Relaxed structures: SrPt4B

In SrPt4B, one Pt atom in 24 (6-fold site) was replaced by Al, Pd or Ir. All runs used one cell of 36 atoms, in which the atoms and the lattice relaxed.

SrPt4B (P6/mmm), relaxed in r2SCAN:
{"group": "P6/mmm", "cell": {"a": 5.548, "c": 7.526}, "sites": [["B", "2d", "1/3", "2/3", 0.5], ["Pt", "2c", "1/3", "2/3", 0], ["Pt", "6i", 0, 0.5, 0.3019], ["Sr", "1a", 0, 0, 0], ["Sr", "1b", 0, 0, 0.5]]}

SrPt4B (P6/mmm), relaxed in PBEsol:
{"group": "P6/mmm", "cell": {"a": 5.505, "c": 7.495}, "sites": [["B", "2d", "1/3", "2/3", 0.5], ["Pt", "2c", "1/3", "2/3", 0], ["Pt", "6i", 0, 0.5, 0.3011], ["Sr", "1a", 0, 0, 0], ["Sr", "1b", 0, 0, 0.5]]}

Al substituting for Pt (6-fold site) in SrPt4B (P6/mmm), 1 in 24, relaxed in r2SCAN:
{"group": "R32", "cell": {"a": 9.611, "c": 22.652}, "sites": [["Al", "3b", 0, 0, 0.5], ["B", "3a", 0, 0, 0], ["B", "6c", 0, 0, 0.3286], ["B", "9d", 0, 0.3301, 0], ["Pt", "6c", 0, 0, 0.1666], ["Pt", "9e", 0, 0.2887, 0.5], ["Pt", "18f", 0.0008, 0.1653, 0.604], ["Pt", "18f", 0.0021, 0.1696, 0.2657], ["Pt", "18f", 0.0031, 0.168, 0.0674], ["Sr", "9d", 0, 0.6687, 0], ["Sr", "9e", 0, 0.6393, 0.5]]}

Al substituting for Pt (6-fold site) in SrPt4B (P6/mmm), 1 in 24, relaxed in PBEsol:
{"group": "R32", "cell": {"a": 9.56, "c": 22.393}, "sites": [["Al", "3b", 0, 0, 0.5], ["B", "3a", 0, 0, 0], ["B", "6c", 0, 0, 0.3319], ["B", "9d", 0, 0.3311, 0], ["Pt", "6c", 0, 0, 0.1671], ["Pt", "9e", 0, 0.3117, 0.5], ["Pt", "18f", 0.0004, 0.1654, 0.6007], ["Pt", "18f", 0.0015, 0.1683, 0.267], ["Pt", "18f", 0.0021, 0.1676, 0.0672], ["Sr", "9d", 0, 0.6676, 0], ["Sr", "9e", 0, 0.6456, 0.5]]}

Pd substituting for Pt (6-fold site) in SrPt4B (P6/mmm), 1 in 24, relaxed in r2SCAN:
{"group": "R32", "cell": {"a": 9.604, "c": 22.613}, "sites": [["B", "3a", 0, 0, 0], ["B", "6c", 0, 0, 0.3323], ["B", "9d", 0, 0.3331, 0], ["Pd", "3b", 0, 0, 0.5], ["Pt", "6c", 0, 0, 0.1663], ["Pt", "9e", 0, 0.3216, 0.5], ["Pt", "18f", 0.0001, 0.1672, 0.3982], ["Pt", "18f", 0.0002, 0.1668, 0.0664], ["Pt", "18f", 0.0004, 0.167, 0.2663], ["Sr", "9d", 0, 0.6671, 0], ["Sr", "9e", 0, 0.6616, 0.5]]}

Pd substituting for Pt (6-fold site) in SrPt4B (P6/mmm), 1 in 24, relaxed in PBEsol:
{"group": "R32", "cell": {"a": 9.531, "c": 22.499}, "sites": [["B", "3a", 0, 0, 0], ["B", "6c", 0, 0, 0.3329], ["B", "9d", 0, 0.3334, 0], ["Pd", "3b", 0, 0, 0.5], ["Pt", "6c", 0, 0, 0.1664], ["Pt", "9e", 0, 0.3266, 0.5], ["Pt", "18f", 0.0001, 0.1671, 0.3989], ["Pt", "18f", 0.0001, 0.1668, 0.0665], ["Pt", "18f", 0.0004, 0.1669, 0.2664], ["Sr", "9d", 0, 0.6669, 0], ["Sr", "9e", 0, 0.6641, 0.5]]}

Ir substituting for Pt (6-fold site) in SrPt4B (P6/mmm), 1 in 24, relaxed in r2SCAN:
{"group": "R32", "cell": {"a": 9.605, "c": 22.607}, "sites": [["B", "3a", 0, 0, 0], ["B", "6c", 0, 0, 0.3288], ["B", "9d", 0, 0.3315, 0], ["Ir", "3b", 0, 0, 0.5], ["Pt", "6c", 0, 0, 0.1665], ["Pt", "9e", 0, 0.3018, 0.5], ["Pt", "18f", 0.0007, 0.1646, 0.603], ["Pt", "18f", 0.001, 0.1689, 0.2658], ["Pt", "18f", 0.0018, 0.1673, 0.067], ["Sr", "9d", 0, 0.6677, 0], ["Sr", "9e", 0, 0.651, 0.5]]}

Ir substituting for Pt (6-fold site) in SrPt4B (P6/mmm), 1 in 24, relaxed in PBEsol:
{"group": "R32", "cell": {"a": 9.534, "c": 22.489}, "sites": [["B", "3a", 0, 0, 0], ["B", "6c", 0, 0, 0.3297], ["B", "9d", 0, 0.3315, 0], ["Ir", "3b", 0, 0, 0.5], ["Pt", "6c", 0, 0, 0.1667], ["Pt", "9e", 0, 0.3078, 0.5], ["Pt", "18f", 0.0006, 0.1646, 0.6022], ["Pt", "18f", 0.0009, 0.1687, 0.2659], ["Pt", "18f", 0.0016, 0.1673, 0.0671], ["Sr", "9d", 0, 0.6675, 0], ["Sr", "9e", 0, 0.6538, 0.5]]}
